Relaxed point defects in CoPt2Al6 (Immm)

Each is one defect in a periodic cell, named by the atoms that it adds and removes. Nearby atoms may have rearranged, and its site needn't be the most stable one. Unless it was free, the lattice is the bulk crystal's, which may come from another functional.

One Co vacancy (Al48Co7Pt16), relaxed in r2SCAN:
71
Lattice="8.1832 0 -5.8445 -16.3663 0 0 0 12.3013 0" pbc="T T T"
Al -2.037 0 -4.497
Al 2.037 0 -4.497
Al -6.004 0 -4.449
Al 6.004 0 -4.449
Al 0 1.948 -4.45
Al -8.183 1.998 -4.413
Al -4.051 1.98 -4.443
Al 4.051 1.98 -4.443
Al -8.183 10.304 -4.413
Al -4.051 10.322 -4.443
Al 4.051 10.322 -4.443
Al 0 10.353 -4.45
Al -10.245 4.203 -4.337
Al -6.121 4.203 -4.337
Al -2.037 4.182 -4.304
Al 2.037 4.182 -4.304
Al -8.183 6.151 -4.307
Al -4.072 6.151 -4.268
Al 0 6.151 -4.254
Al 4.072 6.151 -4.268
Al -10.245 8.099 -4.337
Al -6.121 8.099 -4.337
Al -2.037 8.12 -4.304
Al 2.037 8.12 -4.304
Pt -10.211 2.03 -2.962
Pt -6.156 2.03 -2.962
Pt -10.211 10.271 -2.962
Pt -6.156 10.271 -2.962
Pt -2.028 2.03 -2.883
Pt 2.028 2.03 -2.883
Co -10.223 6.151 -2.936
Co -6.144 6.151 -2.936
Co -2.04 6.151 -2.909
Co 2.04 6.151 -2.909
Pt -2.028 10.271 -2.883
Pt 2.028 10.271 -2.883
Al -12.255 6.151 -1.577
Al -8.183 6.151 -1.591
Al -4.111 6.151 -1.577
Al -10.22 4.182 -1.54
Al -6.146 4.182 -1.54
Al -2.062 4.203 -1.508
Al 2.062 4.203 -1.508
Al 0 6.151 -1.537
Al -10.22 8.12 -1.54
Al -6.146 8.12 -1.54
Al -2.062 8.099 -1.508
Al 2.062 8.099 -1.508
Al -14.187 0 -1.395
Al -2.179 0 -1.395
Al -8.183 1.948 -1.395
Al -12.234 1.98 -1.402
Al -4.132 1.98 -1.402
Al 0 1.998 -1.432
Al -12.234 10.322 -1.402
Al -4.132 10.322 -1.402
Al 0 10.304 -1.432
Al -8.183 10.353 -1.395
Al -10.22 0 -1.347
Al -6.147 0 -1.347
Co -12.268 0 0
Co -8.183 0 0
Co -4.099 0 0
Pt -12.255 4.113 0
Pt -8.183 4.108 0
Pt -4.112 4.113 0
Pt 0 4.06 0
Pt -12.255 8.188 0
Pt -8.183 8.194 0
Pt -4.112 8.188 0
Pt 0 8.241 0
